Relaxed structures: Fddd TiSi2(010) on Pnma TiSi(001)

7 cells of TiSi2(010) on 6 of TiSi(001), with [20-1] along [1-30]; the film is strained by +0.4% and −0.9% in the plane and +0.2% along its normal. The learned potential PET-MAD placed the film on the substrate, for up to three pairs of terminations. DFT then relaxed up to 6 Å on each side of the interface, with the rest of the substrate held and the rest of the film rigid, and the same atoms of each slab alone.

The strained slab of Fddd TiSi2(010) alone (84 Si and 42 Ti atoms), relaxed in r2SCAN+rVV10:
126
Lattice="10.8808 6.4998 0 -10.8808 6.4998 0 0 0 25.6" pbc="T T F"
Si -0.117 0.747 7.128
Si 3.086 4.486 7.121
Si -1.555 5.424 7.12
Si -6.326 6.318 7.129
Si 6.117 8.175 7.123
Si 1.369 9.066 7.126
Si -3.283 9.999 7.127
Ti -1.367 2.868 7.705
Ti -6.024 3.794 7.7
Ti 6.399 5.649 7.704
Ti 1.739 6.571 7.702
Ti -2.92 7.5 7.699
Ti -7.586 8.438 7.704
Ti 0.188 11.222 7.699
Si -9.051 6.484 8.435
Si 8.051 7.412 8.432
Si 3.376 8.35 8.415
Si -1.283 9.278 8.414
Si 4.949 3.694 8.454
Si 0.276 4.621 8.477
Si -4.397 5.558 8.453
Si 0.943 2.309 8.873
Si -3.719 3.242 8.876
Si 4.051 6.043 8.887
Si -0.612 6.976 8.887
Si -5.275 7.887 8.868
Si 2.498 10.665 8.856
Si -2.167 11.595 8.859
Ti 2.521 4.16 9.742
Ti -2.142 5.089 9.741
Ti 5.63 7.873 9.749
Ti -0.589 0.444 9.753
Ti -6.805 6.016 9.753
Ti 0.969 8.802 9.758
Ti -3.696 9.731 9.758
Si -1.345 2.779 10.436
Si -6.006 3.706 10.434
Si 6.429 5.566 10.437
Si 1.768 6.494 10.44
Si -2.896 7.422 10.436
Si -7.561 8.351 10.435
Si 0.212 11.136 10.433
Si 3.317 8.347 11.047
Si -1.346 9.277 11.047
Si 4.869 3.707 11.057
Si 0.206 4.634 11.061
Si -4.456 5.561 11.053
Si -9.12 6.49 11.051
Si 7.978 7.419 11.052
Ti 0.974 2.305 11.723
Ti -3.688 3.233 11.724
Ti 4.084 6.02 11.726
Ti -0.579 6.949 11.726
Ti -5.243 7.877 11.723
Ti 2.529 10.662 11.721
Ti -2.134 11.591 11.721
Si -0.577 0.444 12.506
Si 2.532 4.158 12.506
Si -2.132 5.087 12.506
Si -6.795 6.015 12.506
Si 5.64 7.872 12.506
Si 0.977 8.801 12.506
Si -3.686 9.729 12.506
Si -1.355 2.765 13.109
Si -6.018 3.693 13.109
Si 6.417 5.551 13.109
Si 1.754 6.479 13.109
Si -2.909 7.408 13.109
Si -7.572 8.336 13.109
Si 0.2 11.122 13.109
Ti 4.865 3.693 13.84
Ti 0.202 4.622 13.84
Ti -4.462 5.55 13.84
Ti -9.125 6.479 13.84
Ti 7.974 7.407 13.84
Ti 3.31 8.336 13.84
Ti -1.353 9.264 13.84
Si 0.978 2.298 14.516
Si -3.685 3.227 14.516
Si 4.087 6.013 14.516
Si -0.577 6.941 14.516
Si -5.24 7.87 14.516
Si 2.532 10.655 14.516
Si -2.131 11.584 14.516
Si -0.585 0.44 15.126
Si 2.524 4.155 15.126
Si -2.139 5.083 15.126
Si -6.803 6.012 15.126
Si 5.633 7.869 15.126
Si 0.97 8.797 15.126
Si -3.694 9.726 15.126
Ti -1.351 2.772 15.862
Ti -6.014 3.7 15.862
Ti 6.421 5.557 15.862
Ti 1.758 6.486 15.862
Ti -2.906 7.414 15.862
Ti -7.569 8.343 15.862
Ti 0.203 11.128 15.862
Si 4.873 3.687 16.667
Si 0.21 4.615 16.667
Si -4.453 5.544 16.667
Si -9.117 6.472 16.667
Si 7.982 7.401 16.667
Si 3.319 8.329 16.667
Si -1.345 9.258 16.667
Si 0.914 2.351 17.009
Si -3.749 3.28 17.009
Si 4.023 6.065 17.009
Si -0.64 6.994 17.009
Si -5.303 7.922 17.009
Si 2.469 10.708 17.009
Si -2.195 11.636 17.009
Ti -0.554 0.399 17.892
Ti 2.555 4.114 17.892
Ti -2.108 5.042 17.892
Ti -6.771 5.971 17.892
Ti 5.664 7.828 17.892
Ti 1.001 8.756 17.892
Ti -3.663 9.685 17.892
Si -2.131 2.406 18.476
Si 5.641 5.191 18.476
Si 0.978 6.12 18.476
Si -3.685 7.049 18.476
Si -8.348 7.977 18.476
Si 4.087 9.834 18.476
Si -0.576 10.763 18.476
